Relaxed crystal structures

Sc2MgIr (Fm-3m), relaxed in r2SCAN:
{"group": "Fm-3m", "cell": {"a": 6.668}, "sites": [["Sc", "8c", 0.25, 0.25, 0.25], ["Ir", "4a", 0, 0, 0], ["Mg", "4b", 0.5, 0.5, 0.5]]}

Sc2IrIn (Fm-3m), relaxed in r2SCAN:
{"group": "Fm-3m", "cell": {"a": 6.732}, "sites": [["Sc", "8c", 0.25, 0.25, 0.25], ["Ir", "4a", 0, 0, 0], ["In", "4b", 0.5, 0.5, 0.5]]}

Sc2IrCd (Fm-3m), relaxed in r2SCAN:
{"group": "Fm-3m", "cell": {"a": 6.688}, "sites": [["Sc", "8c", 0.25, 0.25, 0.25], ["Ir", "4a", 0, 0, 0], ["Cd", "4b", 0.5, 0.5, 0.5]]}

Sc2IrHg (Fm-3m), relaxed in PBE:
{"group": "Fm-3m", "cell": {"a": 6.735}, "sites": [["Sc", "8c", 0.25, 0.25, 0.25], ["Ir", "4a", 0, 0, 0], ["Hg", "4b", 0.5, 0.5, 0.5]]}

LiSc2Ir (Fm-3m), relaxed in r2SCAN:
{"group": "Fm-3m", "cell": {"a": 6.519}, "sites": [["Sc", "8c", 0.25, 0.25, 0.25], ["Ir", "4a", 0, 0, 0], ["Li", "4b", 0.5, 0.5, 0.5]]}

LiYScIr (F-43m), relaxed in r2SCAN:
{"group": "F-43m", "cell": {"a": 6.744}, "sites": [["Sc", "4c", 0.25, 0.25, 0.25], ["Y", "4d", 0.75, 0.75, 0.75], ["Ir", "4a", 0, 0, 0], ["Li", "4b", 0.5, 0.5, 0.5]]}

LiYScIr (P4/nmm), relaxed in r2SCAN:
{"group": "P4/nmm", "origin": 2, "cell": {"a": 4.761, "c": 6.742}, "sites": [["Sc", "2a", 0.75, 0.25, 0], ["Y", "2b", 0.75, 0.25, 0.5], ["Ir", "2c", 0.25, 0.25, 0.2322], ["Li", "2c", 0.25, 0.25, 0.7779]]}
